Relaxed crystal structures

Tl2CuTaSe4 (Fddd), relaxed in r2SCAN+rVV10:
{"group": "Fddd", "origin": 2, "cell": {"a": 5.722, "b": 13.311, "c": 23.481}, "sites": [["Tl", "16g", 0.125, 0.125, 0.4457], ["Cu", "8a", 0.125, 0.125, 0.125], ["Ta", "8b", 0.125, 0.125, 0.625], ["Se", "32h", 0.1181, 0.271, 0.9339]]}

Lu2AgCuSe4 (P2/m), relaxed in r2SCAN+rVV10:
{"group": "P2/m", "cell": {"a": 6.931, "b": 4.007, "c": 13.13, "beta": 100.7}, "sites": [["Ag", "1c", 0, 0, 0.5], ["Ag", "1h", 0.5, 0.5, 0.5], ["Lu", "2m", 0.5746, 0, 0.2474], ["Lu", "2n", 0.08, 0.5, 0.2438], ["Cu", "2m", 0.1807, 0, 0.0635], ["Se", "2m", 0.8659, 0, 0.1248], ["Se", "2n", 0.3704, 0.5, 0.1206], ["Se", "2m", 0.2865, 0, 0.3691], ["Se", "2n", 0.7877, 0.5, 0.3671]]}

Lu2AgCuSe4 (P2/m), relaxed in r2SCAN:
{"group": "P2/m", "cell": {"a": 6.973, "b": 4.027, "c": 13.231, "beta": 100.78}, "sites": [["Ag", "1c", 0, 0, 0.5], ["Ag", "1h", 0.5, 0.5, 0.5], ["Lu", "2m", 0.5738, 0, 0.2469], ["Lu", "2n", 0.0789, 0.5, 0.2439], ["Cu", "2m", 0.1796, 0, 0.0625], ["Se", "2m", 0.8665, 0, 0.1252], ["Se", "2n", 0.3677, 0.5, 0.1218], ["Se", "2m", 0.2863, 0, 0.3683], ["Se", "2n", 0.7866, 0.5, 0.366]]}

Lu2AgCuSe4 (P2/m), relaxed in r2SCAN:
{"group": "P2/m", "cell": {"a": 6.932, "b": 4.007, "c": 13.083, "beta": 90.59}, "sites": [["Ag", "1a", 0, 0, 0], ["Ag", "1e", 0.5, 0.5, 0], ["Lu", "2m", 0.0084, 0, 0.2543], ["Lu", "2n", 0.4977, 0.5, 0.7432], ["Cu", "2m", 0.3411, 0, 0.4379], ["Se", "2m", 0.3243, 0, 0.6245], ["Se", "2m", 0.3362, 0, 0.1319], ["Se", "2n", 0.1638, 0.5, 0.8659], ["Se", "2n", 0.1717, 0.5, 0.3791]]}
